Relaxed structures from a DFT study of these cases:
- the reaction O-[C3H9Si]* + Hf(NMe2)4 → O-Hf(NMe2)3* + [C3H9Si]NMe2 (Hf(NMe2)4 = tetrakis(dimethylamido)hafnium) at a full inhibitor layer of (dimethylamino)trimethylsilane (bound by SiMe3(NMe2) + H* → SiC3H9* + C2H7N; 2.5 per nm²) on amorphous HfO2 with 6.7 OH per nm²
- the reaction O-H* + Hf(NMe2)4 → O-Hf(NMe2)3* + HNMe2 (Hf(NMe2)4 = tetrakis(dimethylamido)hafnium) at a full inhibitor layer of (dimethylamino)trimethylsilane (bound by SiMe3(NMe2) + H* → SiC3H9* + C2H7N; 2.5 per nm²) on amorphous HfO2 with 6.7 OH per nm²
- tetrakis(dimethylamido)hafnium adsorbed on a full inhibitor layer of (dimethylamino)trimethylsilane (bound by SiMe3(NMe2) + H* → SiC3H9* + C2H7N; 2.5 per nm²), less one molecule per cell, on amorphous HfO2 with 6.7 OH per nm²
- the reaction O-H* + Hf(NMe2)4 → O-Hf(NMe2)3* + HNMe2 (Hf(NMe2)4 = tetrakis(dimethylamido)hafnium) at a full inhibitor layer of (dimethylamino)trimethylsilane (bound by SiMe3(NMe2) + H* → SiC3H9* + C2H7N; 2.5 per nm²), less one molecule per cell, on amorphous HfO2 with 6.7 OH per nm²
- the reaction Hf(NMe2)4 → HfC8H24N4(H)* (in which the surface's O-H bond parts, with what it took from the surface in brackets; Hf(NMe2)4 = tetrakis(dimethylamido)hafnium) at a full inhibitor layer of (dimethylamino)trimethylsilane (bound by SiMe3(NMe2) + H* → SiC3H9* + C2H7N; 2.5 per nm²) on amorphous HfO2 with 6.7 OH per nm²
- tetrakis(dimethylamido)hafnium adsorbed on a full inhibitor layer of (dimethylamino)trimethylsilane (bound by SiMe3(NMe2) + H* → SiC3H9* + C2H7N; 2.5 per nm²) on amorphous HfO2 with 6.7 OH per nm²
- the reaction O-[C3H9Si]* + Hf(NMe2)4 → O-Hf(NMe2)3* + [C3H9Si]NMe2 (Hf(NMe2)4 = tetrakis(dimethylamido)hafnium) at a full inhibitor layer of (dimethylamino)trimethylsilane (bound by SiMe3(NMe2) + H* → SiC3H9* + C2H7N; 2.5 per nm²), less one molecule per cell, on amorphous HfO2 with 6.7 OH per nm²
- the reaction Hf(NMe2)4 → HfC8H24N4(H)* (in which the surface's O-H bond parts, with what it took from the surface in brackets; Hf(NMe2)4 = tetrakis(dimethylamido)hafnium) at a full inhibitor layer of (dimethylamino)trimethylsilane (bound by SiMe3(NMe2) + H* → SiC3H9* + C2H7N; 2.5 per nm²), less one molecule per cell, on amorphous HfO2 with 6.7 OH per nm²

They can include metastable forms and reference structures, such as a clean host or a free molecule. Learned potentials proposed many of the starting structures, and made any amorphous part.

A slab (C17H62Hf29N4O63Si3), relaxed in r2SCAN+rVV10 with the first 49 atoms held:
178
Lattice="11.0452 0 0 -0.3012 10.8186 0 0 0 32.5" pbc="T T F"
H 3.936 6.808 6
O 4.147 7.473 6.655
H 0.503 1.544 7.021
H 2.618 3.776 7.005
O 1.034 0.885 7.479
O 1.971 3.436 7.627
H 6.892 8.544 7.691
O 1.544 9.102 7.869
O 9.528 8.735 8.066
Hf 3.057 7.979 8.209
H 4.377 10.627 8.22
O 2.018 6.307 8.3
O 4.565 9.685 8.312
O 6.901 8.257 8.61
Hf -0.088 9.996 8.559
O 10.165 4.413 8.75
Hf 2.333 1.742 8.914
O 4.261 1.958 8.916
Hf 1.026 4.792 8.981
H 6.879 6.044 8.958
O 9.872 0.572 9.287
O 6.962 5.309 9.578
O 7.571 2.533 9.751
Hf 8.725 8.243 9.782
O 1.72 0.124 9.932
Hf 5.617 9.168 10.042
O 1.548 3.061 10.13
Hf 8.717 4.309 10.109
O 3.958 7.954 10.117
Hf 5.618 2.347 10.356
O 9.403 6.454 10.389
O 10.53 9.066 10.431
O 5.564 0.263 10.567
Hf 8.797 1.012 10.78
O 7.66 9.826 10.836
O 0.983 5.385 10.872
O 5.046 4.194 10.951
O 6.887 7.56 10.973
O 9.74 2.813 11.216
Hf 6.206 5.764 11.69
O 1.466 8.172 11.661
Hf 0.733 10.249 11.7
Hf -0.152 6.857 11.828
Hf 0.517 3.438 11.92
O 7.726 4.499 11.956
O 4.279 2.079 12.061
O 6.846 1.814 12.203
Hf 3.387 7.977 12.179
O 5.192 9.052 12.168
O 9.974 0.185 12.245
O 0.997 1.511 12.359
O 4.138 6.114 12.374
Hf 5.189 0.309 12.635
O 10.301 5.041 12.608
O 2.78 10.193 12.556
Hf 4.027 3.934 12.777
O 9.37 8.107 12.77
Hf 7.346 8.683 12.775
O 2.071 4.074 13.252
O 6.703 6.883 13.462
O 6.67 10.463 13.532
Hf 7.461 3.168 13.599
O 5.782 4.32 13.554
O 0.422 9.905 13.727
O 0.366 6.937 13.904
Hf 10.73 1.048 13.98
O 3.009 8.138 14.243
O 8.811 1.711 14.285
O -0.084 3.135 14.256
O 4.423 0.204 14.511
Hf 10.31 5.173 14.582
Hf 10.065 8.584 14.713
Hf 2.251 10.138 14.722
O 8.341 4.663 14.808
O 3.833 3.016 14.892
O 7.911 8.747 14.852
O 1.544 1.199 15.044
O 6.477 1.955 14.992
Hf 7.859 0.148 15.199
Hf 1.838 3.222 15.185
H 5.535 4.815 15.174
Hf 7.387 6.506 15.371
O 9.581 10.521 15.377
Hf 1.899 6.993 15.462
O 9.487 6.809 15.596
O 0.972 5.089 15.679
O 0.997 8.707 15.904
Hf 4.827 1.561 15.965
O 5.77 5.302 15.991
O 3.401 0.033 16.651
O 3.264 6.35 16.686
O 6.504 0.198 16.797
O 7.024 7.347 17.093
H 10.639 1.873 17.175
H 7.533 3.168 17.233
O 2.428 3.386 17.22
H 0.761 0.571 17.304
H 2.852 0.073 17.438
H 8.947 4.164 17.424
H 4.801 8.485 17.467
H 8.466 9.039 17.603
O 4.959 2.809 17.654
Hf 4.216 4.909 17.711
C 0.355 1.433 17.831
H 6.567 6.799 17.753
H 0.282 7.891 17.937
C 8.208 3.583 17.985
H 1.06 6.279 18.059
H 5.754 2.719 18.191
Si 6.363 10.226 18.276
C 5.011 8.961 18.424
C 8.152 9.707 18.402
H 8.793 10.594 18.424
Si 1.556 2.719 18.486
H 8.751 2.766 18.466
C 0.728 7.159 18.614
H 10.861 1.065 18.711
H 10.851 4.475 18.654
O 5.958 5.284 18.667
H 8.862 6.623 18.735
H 2.677 7.691 18.693
H 4.111 9.477 18.766
H 1.412 9.733 18.842
H 5.249 8.182 19.152
H 3.328 1.148 19.287
Si 7.369 4.711 19.254
O 3.304 5.334 19.347
H -0.031 6.834 19.317
N 1.882 7.721 19.333
H 8.31 9.164 19.34
C 0.409 3.9 19.357
H 7.163 1.462 19.569
C 8.537 6.103 19.638
C 6.44 0.649 19.651
H 5.437 1.076 19.715
C 2.698 1.927 19.72
C 1.649 9.118 19.719
H 10.767 3.311 19.972
H 0.923 4.588 20.025
H 3.344 2.687 20.165
H 9.409 5.694 20.155
H 2.53 9.512 20.224
H 8.075 6.834 20.303
H 0.811 9.174 20.409
H 2.112 1.478 20.528
H 6.634 0.157 20.61
H 5.706 6.284 20.822
H 6.26 3.127 20.885
C 7.129 3.784 20.866
H 10.453 7.618 20.929
H 8.01 3.174 21.085
Hf 2.696 6.253 21.066
H 6.188 7.952 21.141
C 5.605 7.103 21.536
H 7.022 4.496 21.687
N 4.216 7.456 21.703
C 10.765 7.54 21.967
H 4.594 9.503 22.036
H 4.788 4.445 22.086
N 1.061 7.032 22.106
N 2.697 4.519 22.201
H 4.031 2.86 22.276
H 10.662 8.541 22.42
H 1.522 2.785 22.503
H 6.08 6.806 22.485
H 10.03 6.895 22.478
C 4.074 8.652 22.506
C 3.958 3.924 22.567
H 0.65 4.328 22.59
H 3.023 8.922 22.619
C 1.596 3.837 22.829
C 1.367 6.984 23.534
H 4.505 8.529 23.511
H 4.133 3.965 23.656
H 2.379 6.613 23.72
H 1.697 3.815 23.928
H 1.293 7.986 23.985
H 0.673 6.328 24.079

A slab (C15H55Hf29N3O63Si3), relaxed in r2SCAN+rVV10 with the first 49 atoms held:
168
Lattice="11.0452 0 0 -0.3012 10.8186 0 0 0 32.5" pbc="T T F"
H 3.936 6.808 6
O 4.147 7.473 6.655
H 0.503 1.544 7.021
H 2.618 3.776 7.005
O 1.034 0.885 7.479
O 1.971 3.436 7.627
H 6.892 8.544 7.691
O 1.544 9.102 7.869
O 9.528 8.735 8.066
Hf 3.057 7.979 8.209
H 4.377 10.627 8.22
O 2.018 6.307 8.3
O 4.565 9.685 8.312
O 6.901 8.257 8.61
Hf -0.088 9.996 8.559
O 10.165 4.413 8.75
Hf 2.333 1.742 8.914
O 4.261 1.958 8.916
Hf 1.026 4.792 8.981
H 6.879 6.044 8.958
O 9.872 0.572 9.287
O 6.962 5.309 9.578
O 7.571 2.533 9.751
Hf 8.725 8.243 9.782
O 1.72 0.124 9.932
Hf 5.617 9.168 10.042
O 1.548 3.061 10.13
Hf 8.717 4.309 10.109
O 3.958 7.954 10.117
Hf 5.618 2.347 10.356
O 9.403 6.454 10.389
O 10.53 9.066 10.431
O 5.564 0.263 10.567
Hf 8.797 1.012 10.78
O 7.66 9.826 10.836
O 0.983 5.385 10.872
O 5.046 4.194 10.951
O 6.887 7.56 10.973
O 9.74 2.813 11.216
Hf 6.206 5.764 11.69
O 1.466 8.172 11.661
Hf 0.733 10.249 11.7
Hf -0.152 6.857 11.828
Hf 0.517 3.438 11.92
O 7.726 4.499 11.956
O 4.279 2.079 12.061
O 6.846 1.814 12.203
Hf 3.387 7.977 12.179
O 5.192 9.052 12.168
O 9.965 0.184 12.251
O 0.995 1.505 12.356
O 4.142 6.119 12.378
Hf 5.188 0.308 12.638
O 10.29 5.041 12.598
O 2.778 10.194 12.559
Hf 4.03 3.932 12.773
O 9.374 8.111 12.776
Hf 7.35 8.679 12.776
O 2.073 4.086 13.234
O 6.717 6.88 13.46
O 6.669 10.458 13.543
Hf 7.457 3.171 13.604
O 5.784 4.328 13.56
O 0.419 9.904 13.731
O 0.376 6.924 13.891
Hf 10.719 1.044 13.979
O -0.084 3.129 14.215
O 2.998 8.141 14.249
O 8.803 1.714 14.305
O 4.419 0.195 14.517
Hf 10.308 5.161 14.57
Hf 10.072 8.592 14.723
Hf 2.247 10.138 14.728
O 3.835 2.999 14.829
O 8.344 4.657 14.84
O 7.906 8.733 14.863
O 1.538 1.193 15.035
O 6.466 1.946 14.988
Hf 1.846 3.216 15.142
H 5.558 4.895 15.133
Hf 7.838 0.155 15.214
Hf 7.435 6.549 15.387
O 9.564 10.52 15.386
Hf 1.874 6.989 15.45
O 9.519 6.806 15.581
O 0.971 5.065 15.662
O 0.965 8.687 15.911
Hf 4.807 1.572 15.962
O 5.771 5.372 15.967
O 3.376 0.063 16.66
O 3.237 6.333 16.67
O 6.459 0.203 16.81
H 10.546 2.308 16.851
O 2.555 3.414 17.142
O 7.165 7.336 17.143
H 4.741 8.449 17.239
H 0.519 0.941 17.325
H 2.818 0.077 17.443
O 5.105 2.922 17.553
H 8.355 3.848 17.625
Hf 4.289 4.945 17.619
C 0.131 1.905 17.655
H 6.687 6.783 17.79
H 6.024 2.965 17.85
H 8.346 9.165 17.952
H 10.567 4.71 18.218
C 4.884 8.836 18.248
Si 1.412 3.108 18.331
H 1.657 7.636 18.323
Si 6.117 10.229 18.304
H 10.488 1.715 18.486
H 7.603 2.518 18.517
H 1.035 5.541 18.523
C 8.084 3.496 18.626
O 5.961 5.449 18.641
H 3.915 9.172 18.628
C 7.894 9.822 18.696
C 0.461 4.652 18.772
H 8.477 10.746 18.779
H 5.215 8.002 18.868
H 0.039 8.094 18.909
H 1.375 9.254 18.959
H 8.853 6.531 19.101
C 1.12 8.189 19.097
H 9.013 3.295 19.166
O 3.392 5.207 19.35
H 4.875 1.062 19.404
H 2.514 1.219 19.498
C 5.819 0.569 19.644
Si 7.136 4.82 19.584
H 7.966 9.303 19.656
C 2.206 2.233 19.771
H 0.222 4.685 19.839
H 6.54 1.339 19.919
C 8.393 6.131 20.009
H 3.076 2.766 20.153
N 1.502 7.72 20.406
H 5.344 10.777 20.536
H 1.483 2.139 20.586
H 9.185 5.709 20.632
H 7.952 6.968 20.552
H 5.655 7.182 20.683
H 5.641 3.3 20.835
Hf 2.734 6.179 20.906
C 6.387 4.05 21.113
H 1.325 9.608 21.354
H -0.123 8.585 21.452
C 0.978 8.568 21.458
H 7.141 3.554 21.731
H 5.883 4.799 21.728
C 5.456 7.45 21.722
H 5.501 8.549 21.805
H 10.857 5.936 22.125
N 1.681 4.999 22.191
N 4.183 6.922 22.152
H 6.286 7.05 22.326
H 10.779 4.178 22.352
H 1.295 8.212 22.444
H 3.436 3.895 22.56
C 0.303 5.089 22.608
H 1.944 2.96 22.73
C 2.394 3.951 22.893
C 3.959 7.183 23.559
H 0.214 5.222 23.697
H 3.95 8.261 23.781
H 3.004 6.763 23.883
H 2.408 4.13 23.979
H 4.75 6.733 24.18

A slab (C9H38Hf28O63Si3), relaxed in r2SCAN+rVV10 with the first 49 atoms held:
141
Lattice="11.0452 0 0 -0.3012 10.8186 0 0 0 30" pbc="T T F"
H 3.936 6.808 6
O 4.147 7.473 6.655
H 0.503 1.544 7.021
H 2.618 3.776 7.005
O 1.034 0.885 7.479
O 1.971 3.436 7.627
H 6.892 8.544 7.691
O 1.544 9.102 7.87
O 9.528 8.735 8.066
Hf 3.057 7.979 8.209
H 4.377 10.627 8.22
O 2.018 6.307 8.3
O 4.565 9.685 8.312
O 6.901 8.257 8.61
Hf -0.088 9.996 8.559
O 10.165 4.413 8.75
Hf 2.333 1.742 8.914
O 4.261 1.958 8.916
Hf 1.026 4.792 8.981
H 6.879 6.044 8.958
O 9.872 0.572 9.287
O 6.962 5.309 9.578
O 7.571 2.533 9.751
Hf 8.725 8.243 9.782
O 1.72 0.124 9.932
Hf 5.617 9.168 10.042
O 1.548 3.061 10.13
Hf 8.717 4.309 10.109
O 3.958 7.954 10.117
Hf 5.618 2.347 10.356
O 9.403 6.454 10.389
O 10.53 9.066 10.431
O 5.564 0.263 10.567
Hf 8.797 1.012 10.78
O 7.66 9.826 10.836
O 0.983 5.385 10.872
O 5.046 4.194 10.951
O 6.887 7.56 10.973
O 9.74 2.813 11.216
Hf 6.206 5.764 11.69
O 1.466 8.172 11.661
Hf 0.733 10.249 11.7
Hf -0.152 6.857 11.828
Hf 0.517 3.438 11.92
O 7.726 4.499 11.956
O 4.279 2.079 12.061
O 6.846 1.814 12.203
Hf 3.387 7.977 12.179
O 5.192 9.052 12.168
O 9.961 0.182 12.264
O 0.992 1.492 12.35
O 4.172 6.122 12.345
Hf 5.177 0.305 12.642
O 10.287 5.045 12.595
O 2.783 10.194 12.566
Hf 4.036 3.957 12.809
O 9.403 8.102 12.803
Hf 7.377 8.691 12.757
O 2.067 4.006 13.153
O 6.737 6.889 13.47
O 6.709 10.462 13.498
Hf 7.489 3.146 13.581
O 5.808 4.312 13.585
O 0.438 9.913 13.733
O 0.39 6.882 13.919
Hf 10.776 1.069 13.994
O -0.067 3.162 14.205
O 2.998 8.108 14.246
O 8.849 1.74 14.313
O 4.495 0.021 14.55
Hf 10.241 5.16 14.579
O 3.862 2.804 14.848
O 8.298 4.697 14.829
Hf 10.138 8.611 14.754
Hf 2.246 10.083 14.757
O 6.484 1.889 14.938
H 5.75 4.877 14.921
O 7.927 8.757 14.871
O 1.544 1.241 15.078
Hf 1.861 3.344 15.108
O 3.212 5.233 15.134
Hf 7.886 0.154 15.173
Hf 7.456 6.652 15.378
Hf 1.902 6.827 15.384
O 9.606 10.532 15.398
O 9.491 6.84 15.621
O 0.762 5.046 15.817
O 5.85 5.309 15.848
Hf 4.841 1.453 15.927
O 0.988 8.645 15.871
O 3.375 0.003 16.677
O 6.62 0.219 16.839
Hf 4.181 4.854 16.897
O 6.848 7.407 17.091
H 10.997 1.654 17.244
O 2.527 3.454 17.166
O 2.945 6.598 17.218
H 2.754 0.139 17.397
H 10.361 3.314 17.373
O 5.085 2.944 17.45
H 6.189 6.959 17.639
H 5.97 3.026 17.822
C 10.922 2.533 17.892
H 4.82 8.741 17.887
H 8.389 8.85 17.891
H 3.064 7.14 18.001
H 7.615 3.818 18.188
H 8.985 10.494 18.235
Si 6.527 10.438 18.389
Si 1.558 3.109 18.476
H 8.213 5.43 18.504
C 8.249 9.732 18.513
O 5.033 5.62 18.56
H 10.332 2.236 18.766
C 5.075 9.331 18.767
H 0.929 5.443 18.939
C 7.701 4.58 18.968
H 4.211 9.947 19.029
H 1.907 0.741 19.195
H 3.417 1.666 19.297
H 7.585 1.76 19.432
C 2.338 1.712 19.458
C 1.407 4.646 19.514
H 8.463 9.45 19.549
C 6.781 1.04 19.603
H 5.832 1.577 19.586
H 5.276 8.655 19.597
H 8.367 4.179 19.738
Si 6.107 5.225 19.737
H 2.386 5.007 19.843
H 7.14 7.451 20.121
H 4.733 3.243 20.375
H 0.806 4.458 20.407
H 2.172 1.845 20.53
H 6.908 0.648 20.617
C 6.635 6.708 20.741
C 5.287 4.018 20.906
H 5.795 7.187 21.249
H 4.573 4.555 21.537
H 7.342 6.386 21.512
H 6.006 3.525 21.565

A slab (C17H62Hf29N4O63Si3), relaxed in r2SCAN+rVV10 with the first 49 atoms held:
178
Lattice="11.0452 0 0 -0.3012 10.8186 0 0 0 32.5" pbc="T T F"
H 3.936 6.808 6
O 4.147 7.473 6.655
H 0.503 1.544 7.021
H 2.618 3.776 7.005
O 1.034 0.885 7.479
O 1.971 3.436 7.627
H 6.892 8.544 7.691
O 1.544 9.102 7.869
O 9.528 8.735 8.066
Hf 3.057 7.979 8.209
H 4.377 10.627 8.22
O 2.018 6.307 8.3
O 4.565 9.685 8.312
O 6.901 8.257 8.61
Hf -0.088 9.996 8.559
O 10.165 4.413 8.75
Hf 2.333 1.742 8.914
O 4.261 1.958 8.916
Hf 1.026 4.792 8.981
H 6.879 6.044 8.958
O 9.872 0.572 9.287
O 6.962 5.309 9.578
O 7.571 2.533 9.751
Hf 8.725 8.243 9.782
O 1.72 0.124 9.932
Hf 5.617 9.168 10.042
O 1.548 3.061 10.13
Hf 8.717 4.309 10.109
O 3.958 7.954 10.117
Hf 5.618 2.347 10.356
O 9.403 6.454 10.389
O 10.53 9.066 10.431
O 5.564 0.263 10.567
Hf 8.797 1.012 10.78
O 7.66 9.826 10.836
O 0.983 5.385 10.872
O 5.046 4.194 10.951
O 6.887 7.56 10.973
O 9.74 2.813 11.216
Hf 6.206 5.764 11.69
O 1.466 8.172 11.661
Hf 0.733 10.249 11.7
Hf -0.152 6.857 11.828
Hf 0.517 3.438 11.92
O 7.726 4.499 11.956
O 4.279 2.079 12.061
O 6.846 1.814 12.203
Hf 3.387 7.977 12.179
O 5.192 9.052 12.168
O 9.972 0.182 12.261
O 4.176 6.129 12.345
O 1.007 1.493 12.367
Hf 5.186 0.311 12.644
O 10.275 5.041 12.588
O 2.79 10.191 12.581
Hf 7.375 8.688 12.748
Hf 4.031 3.958 12.819
O 9.404 8.108 12.79
O 2.054 4.018 13.142
O 6.747 6.887 13.463
O 6.727 10.468 13.477
Hf 7.476 3.164 13.582
O 5.8 4.318 13.61
O 0.454 9.923 13.732
O 0.383 6.869 13.918
Hf 10.779 1.073 14.001
O -0.068 3.166 14.197
O 8.849 1.752 14.318
O 3.017 8.1 14.263
Hf 10.25 5.165 14.572
O 4.239 10.797 14.564
O 3.816 2.717 14.731
Hf 10.155 8.603 14.723
Hf 2.282 10.043 14.729
O 8.293 4.718 14.844
O 6.479 1.887 14.936
O 7.923 8.751 14.865
H 5.671 5 14.962
O 1.501 1.249 15.141
Hf 1.863 3.332 15.092
O 3.245 5.169 15.09
Hf 7.889 0.158 15.155
Hf 7.469 6.677 15.378
Hf 1.96 6.773 15.438
O 9.603 10.524 15.39
O 9.508 6.85 15.63
O 0.763 5.016 15.828
O 0.978 8.63 15.843
Hf 4.811 1.494 15.892
O 5.783 5.469 15.858
O 3.342 0.046 16.671
O 6.681 0.23 16.858
Hf 4.104 5.024 16.963
H 2.588 0.397 17.155
O 2.596 3.424 17.167
O 7.008 7.394 17.175
O 2.819 6.549 17.252
O 5.129 3.039 17.351
H 6.07 3.206 17.475
H 0.077 1.642 17.553
H 10.623 7.272 17.568
H 6.278 6.988 17.659
H 1.086 9.144 17.731
H 10.586 3.301 17.85
H 8.448 8.898 17.887
H 7.723 3.781 18.096
H 9.155 10.515 18.156
C 0.121 2.473 18.267
H 8.325 5.417 18.28
H 5.082 8.656 18.424
Si 6.696 10.574 18.412
C 8.395 9.803 18.493
Si 1.89 2.972 18.588
O 5.146 5.64 18.624
C 10.733 7.052 18.63
H 1.741 7.099 18.657
C 7.862 4.586 18.821
H 10.698 5.971 18.76
C 1.131 9.024 18.819
C 5.294 9.527 19.045
H 2.522 0.573 19.101
H 4.39 10.141 19.088
H 10.672 2.145 19.187
H 9.89 7.51 19.157
N 0.966 7.584 19.164
H 2.106 9.35 19.183
H 3.885 1.672 19.288
H 7.99 1.841 19.336
H 0.327 9.608 19.274
C 2.807 1.57 19.432
C 7.097 1.245 19.54
H 6.231 1.902 19.45
H 1.347 5.2 19.533
H 8.629 9.536 19.53
H 8.58 4.217 19.561
Si 6.329 5.272 19.675
C 2.024 4.391 19.791
H 3.043 4.792 19.794
H 7.412 7.496 19.854
H 5.527 9.192 20.058
H 2.611 1.622 20.508
H 7.153 0.914 20.582
H 5.062 3.31 20.59
C 7 6.779 20.568
H 1.795 4.058 20.805
H 4.212 7.688 20.777
H 10.196 0.124 20.978
C 5.649 4.131 21.004
H 9.807 5.887 21.101
H 7.803 6.46 21.238
H 6.262 7.293 21.185
H 0.595 10.719 21.165
H 3.032 6.487 21.275
Hf 0.854 7.774 21.383
H 10.564 4.348 21.508
H 6.446 3.696 21.614
C 3.565 7.393 21.608
C 10.672 10.529 21.637
H 4.992 4.699 21.672
H 3.913 10.093 21.727
C 10.317 5.344 21.906
N 10.469 9.11 21.881
N 2.623 8.443 21.977
H 8.359 9.206 21.998
N 0.456 6.055 22.343
H 4.186 7.087 22.461
C 3.251 9.642 22.478
H 10.951 0.278 22.578
C 9.225 8.873 22.587
H 9.59 5.212 22.72
H 9.096 7.81 22.796
H 2.493 10.377 22.752
H 1.49 4.344 23.031
C 1.18 5.343 23.371
H 3.854 9.428 23.37
H 9.205 9.412 23.545
H 2.074 5.896 23.663
H 0.56 5.204 24.268

A slab (C17H62Hf29N4O63Si3), relaxed in r2SCAN+rVV10 with the first 49 atoms held:
178
Lattice="11.0452 0 0 -0.3012 10.8186 0 0 0 32.5" pbc="T T F"
H 3.936 6.808 6
O 4.147 7.473 6.655
H 0.503 1.544 7.021
H 2.618 3.776 7.005
O 1.034 0.885 7.479
O 1.971 3.436 7.627
H 6.892 8.544 7.691
O 1.544 9.102 7.869
O 9.528 8.735 8.066
Hf 3.057 7.979 8.209
H 4.377 10.627 8.22
O 2.018 6.307 8.3
O 4.565 9.685 8.312
O 6.901 8.257 8.61
Hf -0.088 9.996 8.559
O 10.165 4.413 8.75
Hf 2.333 1.742 8.914
O 4.261 1.958 8.916
Hf 1.026 4.792 8.981
H 6.879 6.044 8.958
O 9.872 0.572 9.287
O 6.962 5.309 9.578
O 7.571 2.533 9.751
Hf 8.725 8.243 9.782
O 1.72 0.124 9.932
Hf 5.617 9.168 10.042
O 1.548 3.061 10.13
Hf 8.717 4.309 10.109
O 3.958 7.954 10.117
Hf 5.618 2.347 10.356
O 9.403 6.454 10.389
O 10.53 9.066 10.431
O 5.564 0.263 10.567
Hf 8.797 1.012 10.78
O 7.66 9.826 10.836
O 0.983 5.385 10.872
O 5.046 4.194 10.951
O 6.887 7.56 10.973
O 9.74 2.813 11.216
Hf 6.206 5.764 11.69
O 1.466 8.172 11.661
Hf 0.733 10.249 11.7
Hf -0.152 6.857 11.828
Hf 0.517 3.438 11.92
O 7.726 4.499 11.956
O 4.279 2.079 12.061
O 6.846 1.814 12.203
Hf 3.387 7.977 12.179
O 5.192 9.052 12.168
O 9.974 0.186 12.26
O 4.177 6.133 12.349
O 1.008 1.495 12.372
Hf 5.191 0.315 12.648
O 10.267 5.04 12.578
O 2.787 10.192 12.582
Hf 4.03 3.957 12.819
O 9.398 8.116 12.806
Hf 7.367 8.665 12.76
O 2.05 4.035 13.136
O 6.765 6.862 13.46
O 6.741 10.459 13.478
Hf 7.459 3.174 13.58
O 5.792 4.329 13.624
O 0.451 9.926 13.732
O 0.403 6.858 13.899
Hf 10.769 1.075 13.999
O -0.067 3.166 14.186
O 8.841 1.765 14.331
O 3.023 8.099 14.267
Hf 10.264 5.161 14.56
O 4.238 10.78 14.566
O 3.795 2.696 14.689
Hf 10.157 8.612 14.723
Hf 2.282 10.04 14.722
O 6.462 1.877 14.905
O 8.3 4.723 14.856
O 7.883 8.721 14.919
H 5.571 5.169 14.969
O 1.483 1.245 15.147
Hf 1.865 3.334 15.08
O 3.236 5.151 15.104
Hf 7.864 0.177 15.155
Hf 7.52 6.648 15.405
Hf 1.957 6.769 15.434
O 9.58 10.517 15.384
O 9.556 6.849 15.603
O 0.763 5.01 15.828
O 0.975 8.626 15.834
Hf 4.792 1.503 15.881
O 5.712 5.619 15.859
O 3.29 0.102 16.676
O 6.576 0.238 16.819
H 2.492 0.536 17
Hf 4.081 5.044 16.998
O 2.611 3.404 17.16
H 5.034 8.458 17.211
O 5.173 3.079 17.262
O 2.802 6.566 17.252
H 0.048 1.581 17.428
H 6.114 3.266 17.362
O 7.384 7.006 17.366
H 10.517 3.249 17.565
H 10.415 7.178 17.584
H 0.69 9.347 17.647
H 6.554 6.78 17.801
H 8.415 9.021 17.856
C 0.032 2.463 18.078
C 5.048 8.908 18.207
Si 6.311 10.271 18.278
H 8.084 4.764 18.396
H 4.047 9.322 18.363
Si 1.759 3.023 18.525
H 8.719 10.673 18.471
H 1.534 7.411 18.639
C 8.089 9.781 18.567
O 5.08 5.492 18.729
C 10.544 7.1 18.664
C 0.661 9.261 18.738
H 7.422 3.185 18.883
H 10.616 6.046 18.93
H 5.208 8.101 18.922
H 2.858 0.776 19.005
H 10.52 2.2 18.984
H 1.573 5.411 19.013
H 9.661 7.536 19.135
N 0.716 7.821 19.125
H -0.265 9.698 19.116
C 7.648 4.198 19.226
H 1.526 9.772 19.165
H 5.371 1.327 19.341
C 2.608 1.695 19.535
C 6.17 0.651 19.65
C 1.757 4.529 19.622
H 8.228 9.377 19.575
H 7.026 1.265 19.943
H 3.538 2.101 19.936
Si 6.153 5.126 19.89
H 8.413 4.101 20.004
H 7.467 7.232 19.995
H 2.735 4.654 20.094
H 1.974 1.444 20.391
H 1.003 4.462 20.407
H 5.83 0.111 20.54
C 6.833 6.682 20.695
H 4.183 8.584 20.843
H 5.01 3.152 20.921
H 9.74 0.15 20.975
H 3.203 7.13 20.972
H 6.045 7.357 21.034
H 0.458 0.041 21.062
C 5.36 4.126 21.268
Hf 0.661 8.018 21.346
H 9.61 6.126 21.367
C 3.518 8.035 21.518
H 7.427 6.414 21.572
C 10.278 10.632 21.601
H 10.384 4.569 21.663
H 4.51 4.655 21.71
N 2.378 8.85 21.908
N 10.183 9.214 21.906
H 3.38 10.706 21.869
H 6.086 3.944 22.067
C 10.243 5.578 22.077
H 8.078 9.166 22.091
N 0.462 6.257 22.282
H 4.099 7.703 22.391
H 10.578 0.416 22.521
C 2.768 10.089 22.542
H 1.602 4.53 22.699
C 8.983 8.92 22.664
H 1.886 10.665 22.827
H 8.937 7.862 22.923
H 9.675 5.477 23.013
C 1.364 5.512 23.132
H 2.299 6.058 23.267
H 3.358 9.899 23.449
H 8.957 9.5 23.597
H 0.924 5.341 24.124
